Relaxed structures from a DFT study of the aqueous half-reaction [RuF(OH)4(H2O)]⁻ + e⁻ ⇌ [RuF(OH)4(H2O)]²⁻

They can include metastable forms and fragments. Learned potentials proposed many of the starting structures.

A dissolved species (1 F, 6 H, 5 O and 1 Ru atoms, charge -2, doublet), relaxed in B3LYP-D4 in a continuum of water:
13
pbc="F F F"
Ru -0.042 -0.146 0.065
F 0.095 -2.005 0.967
O 1.603 -0.613 -1.045
O -1.621 0.28 1.285
O -0.155 1.675 -0.786
O -1.305 -0.904 -1.373
O 1.302 0.705 1.599
H 1.312 -1.039 -1.865
H -2.435 0.011 0.832
H -0.744 1.629 -1.553
H -1.445 -1.837 -1.156
H 1.199 1.669 1.666
H 2.235 0.575 1.364

A dissolved species (1 F, 6 H, 5 O and 1 Ru atoms, charge -2, doublet), relaxed in B3LYP-D4 in a continuum of water:
13
pbc="F F F"
Ru -0.23 -0.1 0.026
F -2.143 0.484 0.582
O 1.644 -0.586 -0.499
O 0.415 1.991 0.304
O 0.159 -0.525 1.986
O -0.83 -2.052 -0.264
O -0.707 0.337 -1.909
H -0.739 -2.512 0.583
H 1.362 2.099 0.117
H -1.046 -0.46 -2.342
H 1.659 -1.534 -0.704
H 0.484 0.267 2.439
H -0.028 2.591 -0.319

A dissolved species (1 F, 6 H, 5 O and 1 Ru atoms, charge -2, doublet), relaxed in B3LYP-D4 in a continuum of water:
13
pbc="F F F"
Ru -0.055 0.225 0.149
F -0.891 1.917 0.966
O -0.173 0.999 -1.742
O 1.811 1.054 0.373
O -1.917 -0.588 -0.068
O 0.098 -0.625 2.005
O 0.823 -1.558 -0.706
H 0.933 -1.468 -1.668
H 2.482 0.44 0.041
H -2.561 0.045 0.281
H -0.543 1.893 -1.687
H -0.26 0.003 2.651
H 0.251 -2.336 -0.595

A dissolved species (1 F, 6 H, 5 O and 1 Ru atoms, charge -2, doublet), relaxed in B3LYP-D4 in a continuum of water:
13
pbc="F F F"
Ru -0.148 0.309 0.204
F -0.643 2.088 1.118
O -0.19 1.23 -1.618
O 1.837 0.757 0.39
O -2.142 -0.142 0.02
O -0.109 -0.616 2.038
O 0.379 -1.549 -0.767
H 1.288 -1.821 -0.556
H 1.912 1.611 0.841
H -2.245 -1.016 -0.385
H -0.414 2.162 -1.478
H 0.108 -1.553 1.929
H 0.367 -1.461 -1.735

A dissolved species (1 F, 2 H, 3 O and 1 Ru atoms, charge -2, quartet), relaxed in B3LYP-D4 in a continuum of water:
7
pbc="F F F"
Ru -0.096 0.088 0.006
F -1.581 1.499 0.099
O -0.55 -0.049 -1.942
O 0.147 0.432 1.966
O 1.212 -1.154 -0.072
H 0.013 -0.696 -2.392
H 0.854 -0.119 2.334

A dissolved species (1 F, 4 H, 4 O and 1 Ru atoms, charge -2, quartet), relaxed in B3LYP-D4 in a continuum of water:
10
pbc="F F F"
Ru -0.175 0.002 -0.158
F -0.731 1.645 1.201
O -0.58 1 -1.867
O 1.755 0.556 -0.361
O -2.027 -0.794 -0.29
O 0.234 -1.341 1.292
H 2.315 0.174 0.333
H -2.157 -1.44 0.421
H 0.21 1.48 -2.16
H 1.156 -1.282 1.589

A dissolved species (1 F, 4 H, 4 O and 1 Ru atoms, charge -2, quartet), relaxed in B3LYP-D4 in a continuum of water:
10
pbc="F F F"
Ru -0.022 0.07 0.15
F -2.049 -0.442 -0.548
O -0.614 0.915 1.889
O 0.285 -1.63 1.198
O 0.932 -0.65 -1.474
O 0.013 1.912 -0.674
H -0.757 1.865 1.757
H 0.693 -2.321 0.654
H 0.346 1.865 -1.583
H 1.174 -1.584 -1.37

A dissolved species (1 F, 4 H, 4 O and 1 Ru atoms, charge -2, quartet), relaxed in B3LYP-D4 in a continuum of water:
10
pbc="F F F"
Ru 0.005 0.032 0.017
F -0.303 -1.886 -1.022
O 1.632 0.575 -1.049
O -1.151 1.128 -1.223
O -1.561 -0.155 1.277
O 1.217 -0.702 1.455
H 2.437 0.251 -0.616
H -0.615 1.486 -1.948
H -2.353 0.247 0.886
H 0.692 -0.976 2.223

A dissolved species with 12 outer waters (1 F, 30 H, 17 O and 1 Ru atoms, charge -2, doublet), relaxed in B3LYP-D4 in a continuum of water:
49
pbc="F F F"
Ru 0.018 0.153 -0.252
F -0.13 -1.798 0.45
O 1.721 -0.34 -1.289
O -1.606 0.671 0.856
O 0.189 2.038 -0.94
O -1.128 -0.294 -1.911
O 1.215 0.595 1.5
H 1.601 -0.075 -2.214
H -2.372 0.841 0.284
H 0.234 2.009 -1.913
H -1.072 -1.247 -2.083
H 0.798 1.342 1.99
H 2.103 0.903 1.195
O -2.266 -0.206 3.251
H -2.038 0.134 2.331
H -2.03 0.519 3.848
O 3.505 1.026 0.086
H 2.905 0.53 -0.552
H 3.566 1.924 -0.27
O -0.396 -3.358 -1.646
H 0.554 -3.316 -1.899
H -0.401 -2.834 -0.806
O -3.435 1.031 -1.639
H -2.62 0.475 -1.788
H -3.076 1.93 -1.476
O -2.111 3.427 -0.922
H -1.986 4.094 -1.613
H -1.246 2.925 -0.892
O -0.311 -2.156 3.06
H -1.013 -1.49 3.255
H -0.193 -2.07 2.082
O -0.455 2.605 2.391
H 0.011 3.227 1.791
H -1.008 2.035 1.795
O 2.342 -2.871 -1.846
H 2.806 -2.824 -2.695
H 2.144 -1.917 -1.605
O 1.145 3.999 0.507
H 2.049 3.779 0.777
H 0.867 3.249 -0.103
O -0.097 1.228 -3.772
H -0.534 0.588 -3.124
H -0.831 1.697 -4.197
O -1.178 -5.948 -1.251
H -0.652 -6.288 -0.513
H -0.872 -5.012 -1.367
O 1.985 -1.323 4.292
H 2.147 -1.975 4.989
H 1.152 -1.631 3.849

A dissolved species with 12 outer waters (1 F, 30 H, 17 O and 1 Ru atoms, charge -2, doublet), relaxed in B3LYP-D4 in a continuum of water:
49
pbc="F F F"
Ru 0.112 0.119 -0.428
F 0.144 -1.401 0.993
O 1.91 -0.644 -1.103
O -1.628 0.841 0.328
O 0.144 1.583 -1.819
O -0.965 -1.013 -1.772
O 1.285 1.346 0.909
H 2.102 -0.298 -1.991
H -2.317 0.773 -0.357
H -0.656 1.507 -2.362
H -1.147 -1.877 -1.369
H 0.879 1.648 1.76
H 2.137 0.894 1.117
O -3.207 0.291 -2.173
H -2.979 1.029 -2.757
H -2.354 -0.239 -2.081
O -1.494 3.403 1.06
H -0.865 3.777 0.402
H -1.594 2.454 0.759
O -0.412 -3.691 -0.24
H -0.255 -2.889 0.312
H 0.356 -3.672 -0.853
O 0.063 2.471 3.067
H -0.533 2.938 2.421
H 0.637 3.164 3.428
O 0.357 -1.696 -3.956
H -0.175 -1.416 -3.147
H 0.987 -2.335 -3.577
O -1.254 -3.409 4.6
H -0.989 -2.533 4.217
H -1.061 -3.331 5.546
O 0.304 4.083 -0.98
H 0.276 3.132 -1.31
H 1.201 4.201 -0.636
O 3.543 -0.179 0.861
H 3.025 -0.396 0.018
H 4.316 0.326 0.569
O -0.529 -1.014 3.507
H -0.207 -1.175 2.585
H -1.343 -0.478 3.358
O 1.818 -3.174 -1.877
H 2.668 -3.592 -1.675
H 1.89 -2.23 -1.53
O 1.8 0.718 -3.806
H 1.334 -0.127 -3.998
H 1.228 1.132 -3.109
O -2.721 0.48 2.711
H -2.335 0.59 1.789
H -3.494 -0.091 2.595
